Relaxed structures: P21/c Ba3P14(010) on Pbam Ca2SnO4(101)

1 cell of Ba3P14(010) on 1 of Ca2SnO4(101), with [100] along [10-1]; the film is strained by +1.2% and −3.1% in the plane and +0.9% along its normal. The learned potential PET-MAD placed the film on the substrate, for up to three pairs of terminations. DFT then relaxed up to 6 Å on each side of the interface, with the rest of the substrate held and the rest of the film rigid, and the same atoms of each slab alone.

The strained slab of P21/c Ba3P14(010) alone (9 Ba and 42 P atoms), relaxed in r2SCAN+rVV10:
51
Lattice="6.612 0 0 0 9.6804 0 0 0 33.6" pbc="T T F"
P 3.615 0.489 6.561
P 2.093 1.796 7.434
P 3.291 3.601 7.789
P 5.13 0.647 8.066
Ba 2.898 7.777 8.467
P 4.883 2.697 8.921
P 1.91 0.873 9.469
P 3.984 0.973 10.081
Ba 1.281 3.82 10.281
P 5.328 6.898 10.376
P 0.738 6.951 11.091
P 4.263 5.203 11.357
Ba 6.517 0.329 12.205
P 4.028 7.329 12.179
P 5.68 4.256 12.668
P 0.342 6.01 13.056
P 2.137 2.559 13.219
P 5.441 7.395 13.824
P 3.644 1.17 13.986
P 2.39 9.088 14.404
Ba 3.236 5.148 14.806
P 0.725 2.493 14.857
P 0.973 0.389 15.689
P 4.028 2.119 15.941
P 2.005 2.107 16.676
Ba 4.621 8.721 16.792
P 0.642 5.662 16.925
P 5.228 5.647 17.655
P 1.665 7.392 17.9
Ba 6.021 2.628 18.791
P 1.914 5.291 18.753
P 0.243 8.376 19.181
P 5.604 6.613 19.608
P 3.808 0.378 19.768
P 0.495 5.225 20.384
P 2.303 1.766 20.54
P 3.555 3.53 20.963
Ba 2.726 7.448 21.329
P 5.217 0.437 21.425
P 4.996 2.56 22.243
P 1.891 0.824 22.505
P 3.912 0.858 23.216
Ba 1.321 3.959 23.273
P 5.234 6.808 23.549
P 0.705 6.911 24.122
P 4.346 5.092 24.707
Ba 6.351 0.047 25.106
P 4.118 7.154 25.557
P 5.957 4.193 25.796
P 0.54 6.005 26.147
P 5.639 7.327 27.045
